Relaxed point defects in Y4Mg3Rh2 (P2/m)

Each is one defect in a periodic cell, named by the atoms that it adds and removes. Nearby atoms may have rearranged, and its site needn't be the most stable one. Unless it was free, the lattice is the bulk crystal's, which may come from another functional.

One interstitial H atom (HMg12Rh8Y16), relaxed in r2SCAN with the lattice free:
37
Lattice="5.1446 0 7.9899 7.5547 7.4009 0.0035 -15.1094 0 -0.007" pbc="T T T"
Mg -7.564 1.858 -0.003
Mg -0.009 1.858 0
Mg -7.559 5.559 -0.001
Rh -10.337 1.861 0.981
Rh -2.782 1.855 0.984
Rh -2.802 5.559 0.985
Rh 4.768 5.559 0.982
Y -12.539 0.014 1.351
Y -4.992 0.01 1.356
Y -4.985 3.703 1.354
Y 2.563 3.706 1.36
Y -1.282 0.01 2.249
Y -8.837 3.707 2.246
Y -1.295 3.737 2.266
Y -1.295 7.38 2.266
Mg 4.1 1.843 3.914
Mg -3.455 1.873 3.91
Mg -3.514 5.559 3.906
Mg 4.126 5.559 3.913
H -1.214 5.559 3.993
Mg -6.528 1.843 4.073
Mg 1.027 1.873 4.077
Mg -6.555 5.559 4.074
Mg 1.086 5.559 4.081
Y -1.146 0.01 5.738
Y -1.133 3.737 5.721
Y 6.409 3.707 5.741
Y -1.133 7.38 5.721
Y -4.999 0.014 6.629
Y 2.563 0.01 6.631
Y -4.992 3.706 6.627
Y 2.556 3.703 6.633
Rh -7.201 1.861 6.999
Rh 0.354 1.855 7.003
Rh 0.373 5.559 7.002
Rh 7.913 5.559 7.012
Mg 5.13 5.559 7.988
